Relaxed surfaces of In4SbSe3 (I4/mmm)

Miller indices refer to the conventional cell with roughly a = 6.0 Å, c = 11.8 Å. A slab's termination, or an adsorbate's site, needn't be the most stable one. Unless it was free, the lattice is the bulk crystal's, which may come from another functional.

A (001) slab (8 In, 2 Sb and 6 Se atoms), relaxed in RPBE with the first 8 atoms held:
16
Lattice="6.0748 0 0 0 6.0748 0 0 0 23.3792" pbc="T T F"
Sb 0 0 10.221
In 3.037 0 10.221
In 0 3.037 10.221
Se 3.037 3.037 10.221
Se 3.037 0 13.215
Se 0 3.037 13.215
In 3.037 3.037 13.158
In 0 0 13.272
Se 3.037 0 7.142
Se 0 3.037 7.142
In 0 0 7.192
In 3.037 3.037 7.313
Se 0 0 15.994
In 3.037 0 16.08
In 0 3.037 16.08
Sb 3.037 3.037 16.237

A (001) slab (8 In, 2 Sb and 6 Se atoms), relaxed in RPBE with the first 8 atoms held:
16
Lattice="6.0748 0 0 0 6.0748 0 0 0 23.3792" pbc="T T F"
In 0 0 5.942
Se 3.037 0 5.892
Se 0 3.037 5.892
In 3.037 3.037 6.063
Sb 0 0 8.971
In 3.037 0 8.971
In 0 3.037 8.971
Se 3.037 3.037 8.971
In 0 0 11.982
Se 3.037 0 11.99
Se 0 3.037 11.99
In 3.037 3.037 12.193
Se 0 0 14.708
In 3.037 0 14.856
In 0 3.037 14.856
Sb 3.037 3.037 15.296

A (001) slab (8 In, 2 Sb and 6 Se atoms), relaxed in RPBE with the first 8 atoms held:
16
Lattice="6.0748 0 0 0 6.0748 0 0 0 23.3792" pbc="T T F"
Sb 3.037 3.037 5.892
In 3.037 0 6.049
In 0 3.037 6.049
Se 0 0 6.135
In 0 0 8.857
Se 3.037 0 8.914
Se 0 3.037 8.914
In 3.037 3.037 8.971
Sb 0 0 11.821
Se 3.037 3.037 11.909
In 3.037 0 12.13
In 0 3.037 12.13
In 3.037 3.037 14.847
In 0 0 14.914
Se 3.037 0 15.049
Se 0 3.037 15.049

A (001) slab with N added as an adsorbate (8 In, 1 N, 2 Sb and 6 Se atoms), relaxed in RPBE with the first 8 atoms held:
17
Lattice="6.0748 0 0 0 6.0748 0 0 0 23.3792" pbc="T T F"
In 0 0 5.942
Se 3.037 0 5.892
Se 0 3.037 5.892
In 3.037 3.037 6.063
Sb 0 0 8.971
In 3.037 0 8.971
In 0 3.037 8.971
Se 3.037 3.037 8.971
In 3.004 3.071 11.914
In 5.955 0.119 11.964
Se 0.149 3.095 12.131
Se 2.979 5.926 12.131
Se 5.832 0.243 14.726
Sb 3.445 2.63 14.895
In 0.11 3.583 14.923
In 2.492 5.965 14.923
N 2.106 3.968 15.681

A (001) slab with N added as an adsorbate (8 In, 1 N, 2 Sb and 6 Se atoms), relaxed in RPBE with the first 8 atoms held:
17
Lattice="6.0748 0 0 0 6.0748 0 0 0 23.3792" pbc="T T F"
Sb 3.037 3.037 5.892
In 3.037 0 6.049
In 0 3.037 6.049
Se 0 0 6.135
In 0 0 8.857
Se 3.037 0 8.914
Se 0 3.037 8.914
In 3.037 3.037 8.971
Sb 6.017 0.043 11.861
Se 3.123 2.951 11.92
In 2.979 5.917 12.038
In 0.245 3.098 12.079
In 6.033 0.588 14.909
In 3.544 3.056 14.875
Se 0.382 3.363 14.932
Se 2.741 5.812 15.071
N 3.973 1.009 15.569

A (001) slab (8 In, 2 Sb and 6 Se atoms), relaxed in RPBE with the first 8 atoms held:
16
Lattice="6.0748 0 0 0 6.0748 0 0 0 23.3792" pbc="T T F"
In 0 0 5.942
Se 3.037 0 5.892
Se 0 3.037 5.892
In 3.037 3.037 6.063
Sb 0 0 8.971
In 3.037 0 8.971
In 0 3.037 8.971
Se 3.037 3.037 8.971
Se 3.04 0.005 12.031
In 6.004 0.071 11.99
Se 6.07 3.035 12.031
In 2.997 3.078 12.402
Se 6.069 0.006 14.704
In 3.024 0.016 14.911
In 6.059 3.051 14.911
Sb 3.022 3.053 15.5

A (001) slab with H added as an adsorbate (1 H, 8 In, 2 Sb and 6 Se atoms), relaxed in RPBE with the first 8 atoms held:
17
Lattice="6.0748 0 0 0 6.0748 0 0 0 23.3792" pbc="T T F"
In 0 0 5.942
Se 3.037 0 5.892
Se 0 3.037 5.892
In 3.037 3.037 6.063
Sb 0 0 8.971
In 3.037 0 8.971
In 0 3.037 8.971
Se 3.037 3.037 8.971
In 3.032 3.032 11.878
In 6.005 6.005 12.034
Se 3.066 0.015 12.178
Se 0.015 3.066 12.178
Se 0.031 0.031 14.77
In 3.005 0.027 14.998
In 0.027 3.005 14.998
Sb 3.07 3.07 15.566
H 3.07 3.07 17.297

A (001) slab with H added as an adsorbate (1 H, 8 In, 2 Sb and 6 Se atoms), relaxed in RPBE with the first 8 atoms held:
17
Lattice="6.0748 0 0 0 6.0748 0 0 0 23.3792" pbc="T T F"
Sb 3.037 3.037 5.892
In 3.037 0 6.049
In 0 3.037 6.049
Se 0 0 6.135
In 0 0 8.857
Se 3.037 0 8.914
Se 0 3.037 8.914
In 3.037 3.037 8.971
Se 3.051 3.023 11.803
Sb 6.06 0.014 11.996
In 0.044 3.046 12.037
In 3.028 6.031 12.037
In 3.126 2.949 14.766
Se 0.029 3.059 14.841
Se 3.016 6.046 14.841
In 0.261 5.814 15.067
H 5.96 0.115 16.727
